Relaxed structures from a DFT study of interstitial H near the interface of SiO2 on Si(111)

They can include metastable forms and reference structures, such as a clean host or a free molecule. Learned potentials proposed many of the starting structures, and made any amorphous part.

A periodic cell (H7O85Si182, charge -1), relaxed in r2SCAN:
274
Lattice="11.5491 0 0 0 13.3358 0 -0.2515 0.7446 30.4363" pbc="T T T"
Si 9.559 3.596 0.641
Si 9.598 10.226 0.646
Si 7.57 0.138 0.658
Si 11.467 0.215 0.703
Si 1.993 3.404 0.701
Si 0.036 6.843 0.711
Si 3.767 6.89 0.704
Si 1.865 10.238 0.714
Si 5.613 10.291 0.67
Si 3.802 0.344 0.782
Si 5.694 3.562 0.806
Si 7.644 6.808 0.84
Si 7.602 9.127 1.324
Si 7.65 2.409 1.398
Si 11.493 2.456 1.422
Si 1.912 5.672 1.458
Si 9.625 5.78 1.532
Si 3.763 9.106 1.502
Si 11.499 9.091 1.459
Si 9.538 12.435 1.453
Si 1.873 12.475 1.456
Si 5.663 12.46 1.545
Si 5.674 5.783 1.56
Si 3.841 2.46 1.742
Si 7.623 9.128 3.733
Si 7.646 2.434 3.785
Si 11.491 2.455 3.804
Si 1.882 5.739 3.827
Si 11.483 9.107 3.816
Si 9.547 12.45 3.813
Si 1.862 12.462 3.824
Si 5.692 5.79 3.895
Si 9.596 5.778 3.87
Si 3.781 9.115 3.851
Si 5.687 12.457 3.886
Si 3.801 2.456 4.033
Si 9.564 1.338 4.599
Si 7.643 4.664 4.598
Si 11.503 4.658 4.645
Si 1.853 7.981 4.597
Si 5.719 8.027 4.621
Si 9.539 8.021 4.597
Si 3.762 11.338 4.65
Si 7.627 11.328 4.602
Si 11.477 11.34 4.595
Si 1.836 1.331 4.662
Si 5.745 1.334 4.681
Si 3.785 4.69 4.717
Si 1.839 1.339 7.018
Si 5.729 1.342 7.021
Si 9.557 1.348 6.963
Si -0.055 4.677 6.993
Si 3.784 4.692 7.046
Si 7.641 4.684 6.958
Si 1.856 8.003 6.955
Si 5.717 8.032 6.98
Si 9.548 8.026 6.968
Si 3.77 11.349 7.005
Si 7.635 11.34 6.965
Si 11.473 11.35 6.957
Si 3.781 0.24 7.793
Si 7.646 0.221 7.771
Si 11.457 0.225 7.783
Si 1.854 3.568 7.796
Si 5.727 3.576 7.771
Si 9.555 3.573 7.751
Si 3.784 6.923 7.773
Si 7.628 6.908 7.77
Si 11.478 6.91 7.755
Si 1.834 10.225 7.751
Si 5.707 10.25 7.777
Si 9.556 10.243 7.772
Si 1.853 3.582 10.142
Si 5.733 3.586 10.114
Si 9.553 3.589 10.102
Si -0.062 6.923 10.117
Si 3.783 6.922 10.121
Si 7.626 6.923 10.139
Si 1.828 10.23 10.104
Si 5.707 10.26 10.135
Si 9.556 10.258 10.137
Si 7.633 13.569 10.123
Si 11.449 13.571 10.142
Si 3.778 0.252 10.159
Si -0.091 2.472 10.893
Si 3.802 2.503 10.899
Si 7.647 2.456 10.896
Si 1.862 5.809 10.918
Si 5.694 5.798 10.917
Si 9.563 5.816 10.892
Si -0.089 9.13 10.949
Si 3.765 9.147 10.881
Si 7.634 9.156 10.926
Si 1.832 12.449 10.884
Si 5.709 12.476 10.945
Si 9.525 12.47 10.969
Si -0.088 2.485 13.236
Si 3.815 2.542 13.245
Si 7.66 2.462 13.247
Si 9.578 5.83 13.241
Si 3.758 9.155 13.22
Si 1.817 12.444 13.227
Si 1.871 5.819 13.28
Si 5.687 5.797 13.277
Si -0.104 9.133 13.325
Si 7.637 9.173 13.288
Si 5.704 12.49 13.314
Si 9.494 12.49 13.342
Si 1.881 1.371 13.844
Si 5.712 1.409 14.043
Si -0.059 4.702 14.035
Si 7.659 4.696 13.954
Si 5.692 8.048 13.952
Si 3.753 11.364 14.018
Si 9.568 1.388 14.135
Si 1.86 8.04 14.061
Si 9.507 8.015 14.137
Si 11.415 11.373 14.074
Si 3.764 4.732 14.188
Si 7.585 11.36 14.213
Si 1.918 1.358 16.126
Si 7.686 4.675 16.27
Si 5.69 8.062 16.266
Si 5.704 1.442 16.39
Si -0.028 4.722 16.385
Si 1.869 8.057 16.415
Si 3.714 11.364 16.358
Si 11.346 11.377 16.431
Si 9.597 1.423 16.531
Si 9.476 7.961 16.529
Si 3.761 4.757 16.632
Si 7.54 11.355 16.644
Si 3.786 13.599 17.033
Si 1.737 10.3 17.097
Si 0.061 13.634 17.076
Si 1.812 3.464 17.155
Si 5.784 3.68 17.19
Si 7.451 6.817 17.163
Si -0.047 6.938 17.178
Si 7.594 13.675 17.205
Si 9.607 3.695 17.263
Si 3.843 7.079 17.307
Si 5.532 10.187 17.256
Si 9.475 10.166 17.347
H 3.728 13.615 18.512
O 0.558 0.459 18.648
O 1.549 2.996 18.73
O 6.937 6.521 18.718
O 1.573 10.363 18.723
O 7.408 0.6 18.826
O 6.091 3.953 18.792
O 9.725 3.926 18.896
O 4.125 7.483 18.9
O 5.171 9.913 18.855
O 9.537 9.91 18.987
Si 0.131 6.85 19.513
Si 1.212 1.637 19.556
Si 6.546 5.248 19.682
Si 4.486 8.789 19.839
H 1.177 5.878 19.904
O 10.213 6.308 20.027
O 8.006 11.708 19.989
O 0.536 8.327 20.094
Si 1.547 9.601 20.144
Si 9.502 4.85 20.233
Si 8.041 13.306 20.163
O 9.549 0.501 20.341
O 2.543 1.085 20.278
Si 8.872 10.401 20.39
O 7.911 4.916 20.473
O 3.071 9.221 20.483
O 0.136 1.938 20.708
O 5.315 5.528 20.684
O 5.462 8.628 21.115
O 7.913 9.323 21.089
O 1.071 10.676 21.234
Si 10.648 0.933 21.44
O 10.012 10.784 21.449
O 4.799 1.322 21.489
O 10.147 4.198 21.534
O 7.236 13.738 21.457
Si 3.212 1.454 21.697
O -0.147 12.939 21.946
Si -0.15 11.327 22.046
O 2.824 2.967 22.126
Si 6.603 9.319 22.069
Si 5.242 5.749 22.304
Si 6.077 0.955 22.397
O 6.258 10.869 22.489
O 1.332 6.835 22.589
O 10.051 1.822 22.655
O 6.677 6.349 22.651
O 3.912 6.613 22.714
Si 10.495 3.387 22.874
O 2.682 13.791 22.866
H 0.472 6.984 22.993
O 0.512 3.472 23.141
O 5.117 4.32 23.064
O 6.642 2.229 23.182
Si 2.064 3.439 23.488
O 6.796 8.658 23.51
O 5.666 13.185 23.477
Si 2.552 6.412 23.579
O -0.012 10.889 23.579
Si 6.059 11.677 23.878
Si 6.018 3.436 24.049
O 2.512 4.864 24.031
Si 7.127 7.112 24.053
O 9.817 4.032 24.168
Si 2.279 0.755 24.418
O 2.374 2.349 24.647
O 7.255 4.237 24.689
O 8.518 6.875 24.657
O 0.745 13.673 24.66
O 4.826 11.137 24.765
O 2.306 10.907 24.93
O 7.366 11.749 24.854
H 9.865 13.096 24.876
O 5.782 6.673 24.999
O 2.368 7.202 24.989
Si 0.722 10.615 24.983
O 5.098 2.863 25.261
Si 8.684 3.764 25.27
O 0.57 9.068 25.346
O 3.277 13.285 25.401
H 8.609 2.301 25.468
Si 3.549 11.695 25.575
Si 11.12 13.105 25.622
Si 1.472 7.958 26.091
O 0.052 11.611 26.07
Si 7.583 11.932 26.448
Si 5.729 6.28 26.548
O 9.023 4.386 26.742
Si 5.162 3.239 26.836
O 10.945 0.691 26.929
O 0.381 7.101 26.949
O 8.97 11.213 26.874
O 7.631 13.488 26.898
O 5.792 4.712 26.965
O 4.338 6.771 27.225
O 6.964 7.04 27.208
O 2.474 8.606 27.195
O 3.784 11.435 27.16
O 6.39 11.236 27.261
O 3.717 3.196 27.545
O 6.083 2.16 27.602
O 10.661 9.323 27.828
O 1.617 1.712 27.911
Si 7.349 1.273 28.026
O 10.997 3.12 28.007
O 9.473 6.986 28.033
Si 10.907 7.718 28.043
Si 3.773 8.053 27.988
O 4.903 9.204 28.029
Si 5.034 10.808 27.984
Si 0.021 1.608 28.084
Si 9.452 3.604 28.083
Si 9.332 10.215 28.088
O 8.615 2.233 28.243
Si 7.986 7.571 28.271
O 8.097 9.189 28.307
Si 2.764 2.563 28.665
O 9.251 4.478 29.431
O 9.488 11.094 29.442
O 11.201 0.917 29.498
O -0.009 7.512 29.52
O 3.394 7.648 29.505
O 5.073 11.331 29.51
O 7.099 13.934 29.48
O 3.571 1.507 29.614
O 2.076 3.755 29.555
O 7.364 7.14 29.694
H 1.633 10.964 29.658
H 5.281 4.315 29.761

A periodic cell (H7O85Si182, charge +1), relaxed in r2SCAN:
274
Lattice="11.5491 0 0 0 13.3358 0 -0.2515 0.7446 30.4363" pbc="T T T"
Si 9.526 3.622 0.544
Si 7.613 0.204 0.638
Si 11.412 0.256 0.705
Si 1.932 3.429 0.737
Si 0.032 6.894 0.724
Si 3.748 6.927 0.735
Si 9.563 10.233 0.665
Si 1.842 10.267 0.706
Si 5.602 10.335 0.696
Si 3.771 0.37 0.788
Si 5.656 3.588 0.801
Si 7.61 6.851 0.833
Si 7.633 2.461 1.383
Si 11.433 2.492 1.429
Si 7.573 9.156 1.359
Si 1.836 12.507 1.432
Si 1.891 5.702 1.475
Si 9.604 5.803 1.464
Si 3.743 9.149 1.511
Si 11.482 9.129 1.476
Si 9.521 12.446 1.479
Si 5.675 12.522 1.503
Si 5.655 5.806 1.563
Si 3.805 2.488 1.743
Si 7.639 2.467 3.777
Si 11.458 2.484 3.81
Si 1.868 5.764 3.841
Si 9.581 5.795 3.825
Si 7.608 9.149 3.758
Si 11.471 9.134 3.829
Si 1.839 12.488 3.807
Si 9.536 12.465 3.833
Si 5.681 5.812 3.898
Si 3.768 9.146 3.858
Si 5.689 12.494 3.858
Si 3.784 2.48 4.033
Si 1.815 1.356 4.649
Si 9.544 1.358 4.605
Si 7.637 4.691 4.59
Si 11.482 4.687 4.638
Si 1.843 8.007 4.602
Si 5.702 8.047 4.626
Si 9.53 8.032 4.587
Si 3.756 11.377 4.626
Si 7.611 11.353 4.608
Si 11.47 11.363 4.606
Si 5.736 1.363 4.669
Si 3.774 4.712 4.718
Si 1.829 1.353 7.008
Si 5.726 1.356 7.013
Si 9.549 1.361 6.97
Si 3.78 4.706 7.046
Si 7.64 4.699 6.953
Si 11.483 4.696 6.988
Si 1.852 8.019 6.96
Si 5.709 8.043 6.983
Si 9.544 8.031 6.961
Si 3.768 11.37 6.989
Si 7.627 11.353 6.97
Si 11.471 11.363 6.965
Si 1.836 10.241 7.749
Si 7.639 0.233 7.773
Si 11.454 0.238 7.783
Si 3.775 0.257 7.779
Si 1.846 3.581 7.783
Si 5.725 3.589 7.762
Si 9.551 3.586 7.75
Si 3.779 6.935 7.775
Si 7.625 6.919 7.764
Si 11.474 6.925 7.755
Si 5.698 10.262 7.771
Si 9.552 10.25 7.764
Si 3.78 0.257 10.147
Si 1.855 3.587 10.13
Si 5.737 3.588 10.108
Si 9.557 3.594 10.102
Si -0.058 6.928 10.118
Si 3.785 6.926 10.123
Si 7.63 6.924 10.132
Si 1.835 10.235 10.107
Si 5.707 10.26 10.13
Si 9.56 10.256 10.133
Si 7.636 13.57 10.125
Si 11.455 13.573 10.142
Si -0.084 2.474 10.886
Si 3.803 2.506 10.884
Si 7.653 2.458 10.889
Si 1.865 5.809 10.912
Si 5.698 5.8 10.908
Si 9.568 5.821 10.888
Si 3.769 9.148 10.885
Si 7.637 9.153 10.916
Si 1.841 12.451 10.885
Si 5.707 12.475 10.931
Si -0.084 9.133 10.951
Si 9.532 12.467 10.962
Si -0.072 2.477 13.229
Si 3.822 2.533 13.23
Si 7.674 2.454 13.239
Si 9.589 5.829 13.239
Si 3.769 9.147 13.228
Si 1.838 12.436 13.233
Si 1.883 5.81 13.275
Si 5.698 5.79 13.268
Si -0.092 9.127 13.334
Si 7.647 9.157 13.279
Si 5.708 12.477 13.297
Si 9.512 12.476 13.337
Si 1.894 1.362 13.846
Si 7.671 4.689 13.938
Si 5.721 1.395 14.012
Si -0.048 4.694 14.024
Si 5.704 8.036 13.953
Si 3.771 11.35 14.037
Si 9.586 1.376 14.118
Si 1.873 8.027 14.062
Si 9.517 8.009 14.147
Si -0.111 11.367 14.08
Si 3.779 4.721 14.173
Si 7.592 11.346 14.178
Si 1.946 1.346 16.131
Si 7.703 4.656 16.254
Si 5.704 8.034 16.271
Si 5.725 1.404 16.352
Si -0.011 4.703 16.373
Si 1.893 8.029 16.419
Si 3.742 11.336 16.39
Si 11.387 11.365 16.442
Si 9.628 1.393 16.515
Si 3.791 4.729 16.616
Si 9.482 7.952 16.553
Si 7.547 11.323 16.596
Si 3.812 13.581 17.041
Si 1.838 3.46 17.142
Si 1.77 10.265 17.116
Si 0.098 13.622 17.093
Si 7.62 13.634 17.144
Si 5.811 3.627 17.152
Si 9.623 3.663 17.23
Si 7.456 6.784 17.176
Si -0.033 6.917 17.172
Si 3.866 7.037 17.308
Si 5.562 10.145 17.285
Si 9.49 10.183 17.317
H 3.764 13.63 18.522
O 0.601 0.469 18.679
O 1.576 3.023 18.74
O 6.923 6.447 18.736
O 7.426 0.521 18.773
O 6.141 3.847 18.771
O 1.642 10.296 18.755
O 9.729 3.888 18.885
O 4.161 7.409 18.921
O 5.259 9.832 18.906
O 9.524 10.038 18.977
Si 0.154 6.799 19.496
Si 1.26 1.664 19.552
Si 6.551 5.146 19.653
H 1.159 5.792 19.914
Si 4.551 8.699 19.856
O 10.218 6.282 20.034
O 0.602 8.25 20.125
Si 8.026 13.326 20.149
Si 9.5 4.831 20.183
Si 1.623 9.519 20.159
O 7.924 11.722 20.214
O 2.588 1.159 20.33
O 9.573 13.768 20.293
Si 8.883 10.43 20.402
O 7.915 4.869 20.492
O 3.15 9.147 20.529
O 0.16 1.942 20.72
O 5.291 5.337 20.675
O 7.984 9.265 21.061
O 5.538 8.467 21.151
Si 10.705 0.839 21.349
O 1.131 10.569 21.275
O 7.229 0.674 21.353
O 10.151 4.186 21.525
O 10.049 10.751 21.457
O 4.761 1.578 21.699
Si 3.15 1.549 21.783
O -0.054 12.882 21.864
Si 6.705 9.174 22.046
Si -0.095 11.27 22.023
O 2.555 3.009 22.212
Si 5.153 5.512 22.272
Si 6.086 0.997 22.404
O 10.074 1.711 22.591
O 1.336 6.821 22.638
O 6.281 10.632 22.614
O 6.616 6.062 22.675
Si 10.469 3.265 22.761
O 3.915 6.452 22.751
O 2.662 13.834 22.92
H 0.676 7.438 22.961
O 5.05 4.122 23.113
O 5.689 13.059 23.273
O 6.713 2.126 23.41
O 7.121 8.398 23.436
O 0.287 3.58 23.477
Si 1.903 3.453 23.631
Si 2.541 6.389 23.631
O -0.001 10.889 23.576
H 8.58 2.953 23.852
Si 6.062 11.617 23.872
O 9.282 3.635 23.984
Si 7.015 6.891 23.981
O 2.42 4.863 24.137
Si 5.908 3.298 24.188
Si 2.224 0.745 24.47
O 8.454 6.271 24.536
O 2.246 2.34 24.74
O 0.699 13.621 24.675
O 4.817 11.167 24.784
O 7.359 11.757 24.842
O 7.102 4.102 24.936
H 9.832 13.042 24.856
O 2.432 7.226 25.015
Si 0.73 10.608 24.977
O 2.307 10.92 24.953
Si 8.536 4.77 25.113
O 5.824 6.623 25.059
O 0.597 9.042 25.287
O 4.954 2.773 25.361
O 3.26 13.304 25.43
Si 3.541 11.715 25.607
Si 11.068 13.047 25.636
Si 1.5 7.979 26.104
O 0.02 11.56 26.074
Si 7.554 11.993 26.439
O 9.232 4.631 26.53
Si 5.712 6.24 26.644
O 7.524 13.569 26.802
Si 5 3.197 26.937
O 0.381 7.142 26.948
O 8.956 11.318 26.886
O 10.865 13.968 26.934
O 5.665 4.672 27.014
O 7.101 6.852 27.161
O 2.487 8.646 27.199
O 3.774 11.458 27.186
O 4.377 6.848 27.264
O 6.375 11.281 27.25
O 3.536 3.244 27.566
O 5.859 2.09 27.722
O 8.401 2.492 27.695
O 10.921 3.11 27.829
O 10.637 9.366 27.775
Si 7.282 1.366 27.934
Si 9.429 3.703 27.887
O 1.518 1.67 27.951
Si 3.773 8.122 28.036
O 4.921 9.249 28.043
Si 5.037 10.858 28.011
Si -0.081 1.599 28.065
O 9.505 7.024 28.076
Si 10.935 7.785 28.069
O 8.062 9.189 28.1
Si 9.298 10.247 28.053
Si 7.996 7.584 28.263
Si 2.633 2.564 28.71
O 9.195 4.443 29.301
O 7.365 0.765 29.422
O 9.407 11.043 29.447
O 11.005 1.02 29.493
O 0.038 7.616 29.525
O 3.378 7.694 29.524
O 5.096 11.385 29.522
O 3.504 1.536 29.615
O 1.934 3.753 29.576
H 1.609 10.971 29.649
O 7.29 7.249 29.655
H 5.241 4.346 29.753

A periodic cell (H7O85Si182, net moment 1 μB), relaxed in r2SCAN:
274
Lattice="11.5491 0 0 0 13.3358 0 -0.2515 0.7446 30.4363" pbc="T T T"
Si 9.555 3.593 0.636
Si 9.596 10.223 0.64
Si 7.567 0.133 0.655
Si 11.466 0.209 0.695
Si 1.993 3.398 0.692
Si 0.037 6.839 0.708
Si 3.764 6.888 0.703
Si 1.864 10.235 0.708
Si 5.611 10.291 0.666
Si 3.799 0.341 0.775
Si 5.694 3.56 0.8
Si 7.642 6.803 0.834
Si 7.604 9.126 1.324
Si 7.652 2.405 1.398
Si 11.495 2.452 1.418
Si 1.916 5.667 1.461
Si 9.629 5.778 1.531
Si 3.764 9.107 1.503
Si 11.502 9.088 1.458
Si 9.54 12.433 1.453
Si 1.875 12.472 1.456
Si 5.664 12.46 1.549
Si 5.676 5.781 1.56
Si 3.846 2.459 1.739
Si 7.622 9.125 3.731
Si 7.645 2.431 3.783
Si 11.489 2.452 3.798
Si 1.88 5.735 3.827
Si 3.779 9.113 3.85
Si 11.481 9.105 3.813
Si 9.546 12.448 3.81
Si 1.861 12.459 3.822
Si 5.69 5.788 3.893
Si 9.594 5.776 3.867
Si 5.684 12.455 3.887
Si 3.798 2.454 4.029
Si 9.565 1.337 4.599
Si 7.644 4.663 4.599
Si 11.504 4.655 4.645
Si 1.855 7.979 4.598
Si 5.72 8.027 4.622
Si 9.54 8.02 4.598
Si 7.628 11.327 4.603
Si 11.478 11.338 4.595
Si 1.836 1.33 4.662
Si 5.746 1.333 4.681
Si 3.787 4.689 4.718
Si 3.762 11.337 4.652
Si 1.837 1.337 7.017
Si 5.727 1.34 7.021
Si 9.556 1.347 6.962
Si -0.057 4.675 6.992
Si 3.783 4.69 7.045
Si 7.639 4.683 6.958
Si 1.854 8.001 6.955
Si 5.715 8.03 6.98
Si 9.547 8.024 6.967
Si 3.768 11.347 7.005
Si 7.633 11.338 6.965
Si 11.472 11.348 6.956
Si 3.781 0.239 7.794
Si 7.647 0.22 7.772
Si 11.457 0.224 7.784
Si 1.854 3.566 7.797
Si 5.728 3.575 7.772
Si 9.555 3.572 7.753
Si 3.784 6.922 7.774
Si 7.629 6.907 7.772
Si 11.478 6.909 7.756
Si 1.834 10.223 7.753
Si 5.707 10.249 7.779
Si 9.556 10.242 7.773
Si 1.852 3.581 10.142
Si 5.732 3.584 10.114
Si 9.551 3.588 10.102
Si -0.063 6.921 10.117
Si 3.781 6.921 10.121
Si 7.625 6.922 10.139
Si 1.826 10.229 10.105
Si 5.705 10.258 10.135
Si 9.555 10.257 10.137
Si 7.631 13.568 10.123
Si 11.447 13.57 10.141
Si 3.776 0.251 10.158
Si -0.09 2.471 10.894
Si 3.802 2.503 10.9
Si 7.648 2.455 10.898
Si 1.862 5.808 10.92
Si 5.694 5.798 10.918
Si 9.563 5.816 10.893
Si 3.765 9.146 10.883
Si 7.634 9.155 10.927
Si 1.832 12.448 10.885
Si 5.709 12.476 10.946
Si -0.089 9.13 10.951
Si 9.525 12.47 10.97
Si -0.089 2.484 13.237
Si 3.813 2.542 13.244
Si 7.659 2.46 13.247
Si 9.577 5.829 13.241
Si 3.756 9.154 13.22
Si 1.815 12.444 13.227
Si 1.87 5.817 13.281
Si 5.685 5.796 13.277
Si -0.106 9.132 13.326
Si 7.636 9.173 13.288
Si 5.702 12.489 13.314
Si 9.491 12.489 13.342
Si 1.882 1.371 13.847
Si 5.713 1.409 14.046
Si -0.059 4.701 14.038
Si 7.66 4.695 13.955
Si 5.692 8.048 13.952
Si 3.753 11.364 14.019
Si 9.569 1.388 14.138
Si 1.861 8.039 14.064
Si 9.508 8.015 14.139
Si 11.415 11.373 14.077
Si 3.765 4.733 14.19
Si 7.585 11.36 14.215
Si 1.918 1.358 16.128
Si 7.685 4.672 16.27
Si 5.688 8.061 16.264
Si 5.702 1.441 16.391
Si -0.03 4.722 16.386
Si 1.864 8.055 16.416
Si 3.71 11.364 16.358
Si 11.342 11.377 16.433
Si 9.596 1.423 16.533
Si 9.475 7.96 16.53
Si 3.759 4.757 16.631
Si 7.539 11.356 16.643
Si 3.787 13.598 17.038
Si 1.736 10.299 17.101
Si 0.065 13.634 17.082
Si 1.813 3.465 17.158
Si 5.785 3.68 17.191
Si 7.452 6.817 17.164
Si -0.047 6.936 17.184
Si 7.595 13.677 17.209
Si 9.609 3.695 17.271
Si 3.844 7.08 17.308
Si 5.532 10.189 17.256
Si 9.474 10.165 17.351
H 3.729 13.613 18.518
O 0.565 0.46 18.652
O 1.551 2.999 18.732
O 6.939 6.521 18.716
O 1.567 10.363 18.725
O 7.409 0.603 18.827
O 6.094 3.952 18.792
O 9.721 3.924 18.903
O 4.13 7.482 18.899
O 5.168 9.916 18.852
O 9.534 9.909 18.989
Si 0.131 6.847 19.521
Si 1.218 1.641 19.56
Si 6.547 5.248 19.68
Si 4.482 8.792 19.836
H 1.18 5.877 19.908
O 10.214 6.303 20.035
O 8.006 11.712 19.988
O 0.531 8.327 20.096
Si 1.543 9.599 20.147
Si 9.499 4.848 20.241
Si 8.045 13.31 20.164
O 9.555 0.5 20.336
O 2.551 1.092 20.28
Si 8.873 10.407 20.392
O 7.908 4.92 20.479
O 3.067 9.216 20.478
O 0.138 1.941 20.709
O 5.312 5.53 20.679
O 5.459 8.639 21.113
O 7.911 9.332 21.096
O 1.073 10.673 21.239
Si 10.654 0.93 21.437
O 10.014 10.786 21.45
O 4.807 1.336 21.492
O 10.135 4.197 21.548
O 7.243 13.745 21.459
Si 3.219 1.462 21.699
O -0.139 12.938 21.942
Si -0.147 11.327 22.048
O 2.827 2.975 22.128
Si 6.593 9.345 22.059
Si 5.229 5.75 22.294
Si 6.087 0.97 22.397
O 6.252 10.892 22.482
O 1.329 6.844 22.588
O 10.054 1.813 22.655
O 6.662 6.362 22.65
O 3.907 6.618 22.71
Si 10.496 3.376 22.878
O 2.69 13.797 22.868
H 0.473 7.011 22.992
O 0.512 3.474 23.142
O 5.12 4.329 23.068
O 6.659 2.248 23.174
Si 2.064 3.443 23.489
O 6.774 8.683 23.507
O 5.678 13.208 23.487
Si 2.547 6.418 23.577
O -0.013 10.891 23.582
Si 6.06 11.695 23.877
Si 6.029 3.446 24.045
O 2.51 4.87 24.029
Si 7.07 7.143 24.04
O 9.816 4.002 24.183
Si 2.281 0.761 24.418
O 2.378 2.355 24.649
O 8.491 6.946 24.644
O 7.267 4.255 24.686
O 0.746 13.678 24.654
O 4.827 11.149 24.76
O 2.309 10.907 24.931
O 7.369 11.747 24.85
H 9.867 13.095 24.87
O 5.777 6.678 25.009
O 2.373 7.21 24.987
Si 0.724 10.619 24.984
O 5.114 2.865 25.257
Si 8.675 3.719 25.273
O 0.568 9.071 25.348
O 3.274 13.29 25.405
H 8.567 2.261 25.464
Si 3.549 11.7 25.573
Si 11.122 13.108 25.616
Si 1.475 7.963 26.089
O 0.055 11.617 26.07
Si 7.587 11.926 26.444
Si 5.728 6.278 26.562
O 9.017 4.355 26.738
Si 5.168 3.234 26.833
O 10.942 0.699 26.921
O 0.385 7.101 26.946
O 8.974 11.205 26.869
O 7.634 13.481 26.9
O 5.793 4.711 26.964
O 4.342 6.772 27.236
O 6.979 7.033 27.198
O 2.476 8.609 27.195
O 3.788 11.435 27.159
O 6.395 11.227 27.258
O 3.723 3.189 27.539
O 6.094 2.162 27.602
O 10.666 9.32 27.831
O 1.619 1.709 27.906
Si 7.351 1.264 28.027
O 11 3.118 28.02
O 9.479 6.981 28.027
Si 10.913 7.715 28.041
Si 3.771 8.058 27.992
O 4.904 9.204 28.036
Si 5.037 10.808 27.981
Si 0.024 1.604 28.08
Si 9.453 3.59 28.088
Si 9.336 10.212 28.086
O 8.622 2.216 28.256
Si 7.992 7.567 28.27
O 8.102 9.184 28.308
Si 2.767 2.558 28.657
O 9.242 4.476 29.428
O 9.489 11.094 29.439
O 11.207 0.905 29.493
O 2.082 3.752 29.55
O -0.005 7.505 29.52
O 3.386 7.65 29.508
O 5.077 11.334 29.508
O 7.09 13.926 29.481
O 3.573 1.504 29.61
O 7.364 7.133 29.69
H 1.632 10.961 29.652
H 5.282 4.312 29.755
